Relaxed point defects in Mn3Nb8O16 (P-1)

Each is one defect in a periodic cell, named by the atoms that it adds and removes. Nearby atoms may have rearranged, and its site needn't be the most stable one. Unless it was free, the lattice is the bulk crystal's, which may come from another functional.

One O vacancy (Mn18Nb48O95), relaxed in r2SCAN:
161
Lattice="10.1793 1.0795 -7.0191 10.2331 -1.1446 7.0841 12.2303 -11.9016 -14.5291" pbc="T T T"
O 22.998 -10.494 -18.757
O 19.129 -9.145 -17.7
Mn 22.445 -9.786 -17.005
Nb 19.783 -7.455 -16.47
O 27.803 -11.098 -16.407
O 21.01 -10.996 -16.37
Nb 25.833 -10.767 -16.099
Nb 19.05 -10.663 -16.108
O 17.802 -6.945 -15.833
O 23.888 -10.102 -15.66
O 17.086 -10.043 -15.675
Mn 17.774 -8.469 -14.419
Nb 23.938 -11.552 -14.128
Nb 30.743 -11.57 -14.107
Nb 17.146 -11.503 -14.137
O 15.818 -7.879 -13.817
O 22.549 -7.874 -13.753
O 28.522 -10.803 -13.56
O 14.934 -10.749 -13.569
O 21.73 -10.776 -13.508
Nb 12.769 -10.396 -13.351
Nb 26.384 -10.451 -13.318
Nb 19.593 -10.449 -13.203
O 18.262 -6.749 -13.104
O 17.594 -9.852 -12.885
O 24.363 -9.912 -12.886
Nb 16.314 -6.075 -12.661
O 14.335 -5.763 -12.371
Nb 15.501 -9.27 -12.336
Nb 22.333 -9.295 -12.291
O 27.284 -8.881 -12.057
O 13.703 -8.803 -12.111
O 20.508 -8.838 -12.079
Mn 12.878 -6.967 -11.771
Mn 19.708 -6.995 -11.755
O 19.591 -11.675 -11.67
O 26.43 -11.632 -11.706
O 16.893 -4.564 -11.492
O 23.02 -7.757 -11.094
O 16.192 -7.73 -11.125
O 15.763 -10.164 -10.626
O 22.574 -10.187 -10.585
O 13.024 -3.106 -10.386
O 12.307 -6.302 -10.006
O 19.136 -6.302 -10.009
Mn 19.049 -10.927 -9.923
Mn 25.879 -10.947 -9.947
O 18.264 -9.077 -9.659
Mn 16.315 -3.859 -9.743
O 11.394 -9.079 -9.574
O 25.078 -9.109 -9.612
Nb 16.466 -8.62 -9.415
Nb 23.284 -8.642 -9.372
O 24.448 -12.18 -9.349
O 14.888 -5.108 -9.158
Nb 13.732 -1.556 -9.184
O 21.707 -5.118 -9.129
Nb 22.472 -11.863 -9.049
O 14.384 -8.007 -8.83
O 21.212 -8.019 -8.815
Nb 12.914 -4.79 -8.845
Nb 19.729 -4.803 -8.838
O 20.522 -11.207 -8.627
O 11.664 -0.948 -8.598
Nb 12.364 -7.477 -8.389
Nb 19.191 -7.496 -8.401
Nb 26.011 -7.541 -8.351
O 10.968 -4.129 -8.41
O 17.776 -4.14 -8.415
O 17.028 -7.14 -8.189
O 23.855 -7.176 -8.14
O 10.219 -7.134 -8.13
O 16.215 -10.047 -7.964
O 23.019 -10.063 -7.926
O 13.478 -2.987 -7.734
Nb 8.041 -6.35 -7.584
Nb 14.815 -6.372 -7.598
Nb 21.626 -6.389 -7.573
Mn 14.293 -9.5 -7.359
Mn 21.082 -9.519 -7.325
Mn 11.551 -2.449 -7.124
Nb 11.027 -5.572 -6.866
Nb 17.819 -5.593 -6.886
O 19.166 -8.964 -6.768
Nb 24.644 -5.633 -6.837
O 9.626 -1.899 -6.521
O 16.421 -1.919 -6.507
O 8.812 -4.801 -6.292
O 15.616 -4.825 -6.297
O 22.418 -4.847 -6.259
O 14.872 -7.819 -6.064
Nb 6.658 -4.459 -6.081
Nb 13.462 -4.467 -6.065
O 21.672 -7.831 -6.037
Nb 20.254 -4.495 -6.049
O 20.988 -11.016 -5.857
O 12.128 -0.764 -5.829
Nb 12.93 -7.153 -5.616
Nb 19.707 -7.189 -5.638
O 18.242 -3.959 -5.643
O 11.451 -3.932 -5.638
Nb 10.18 -0.101 -5.399
O 17.736 -6.85 -5.325
O 10.961 -6.828 -5.297
Nb 18.913 -10.423 -5.236
Nb 9.367 -3.311 -5.055
O 8.203 0.213 -5.102
Nb 16.181 -3.371 -5.039
O 7.568 -2.86 -4.828
O 14.387 -2.893 -4.807
O 21.178 -2.918 -4.784
Mn 16.32 -8.106 -4.731
O 13.535 -5.648 -4.454
Mn 13.574 -1.055 -4.492
Mn 6.763 -1.009 -4.497
O 20.297 -5.682 -4.449
O 19.571 -8.872 -4.142
O 10.076 -1.774 -3.858
O 16.882 -1.822 -3.842
O 16.461 -4.252 -3.333
O 9.642 -4.2 -3.347
O 15.796 -7.448 -2.947
Mn 12.966 -4.966 -2.695
Mn 19.764 -5.004 -2.68
O 13.01 -0.373 -2.734
O 6.213 -0.289 -2.741
O 18.96 -3.155 -2.358
O 5.354 -3.081 -2.402
O 12.15 -3.127 -2.381
O 18.345 -6.259 -2.083
Nb 10.356 -2.659 -2.141
Nb 17.164 -2.696 -2.124
Nb 16.368 -5.93 -1.781
O 8.284 -2.01 -1.558
O 15.085 -2.09 -1.543
O 14.415 -5.274 -1.361
Nb 6.266 -1.481 -1.15
Nb 13.072 -1.551 -1.123
Nb 19.883 -1.568 -1.099
O 10.916 -1.191 -0.9
O 17.721 -1.222 -0.887
O 4.113 -1.147 -0.927
O 10.093 -4.082 -0.691
O 16.91 -4.126 -0.672
Nb 1.907 -0.394 -0.34
Nb 8.692 -0.393 -0.297
Nb 15.506 -0.449 -0.306
Mn 14.983 -3.581 -0.063
Mn 8.159 -3.541 -0.114
O 13.056 -3.035 0.543
O 8.746 -1.865 1.211
O 15.557 -1.896 1.232
O 14.877 -5.078 1.415
Nb 6.781 -1.244 1.629
Nb 13.606 -1.236 1.658
O 4.808 -0.872 1.935
Nb 12.794 -4.456 2.002
O 11.631 -0.911 1.962
Mn 10.195 -2.151 2.546
O 13.506 -2.906 3.203
O 9.652 -1.466 4.311
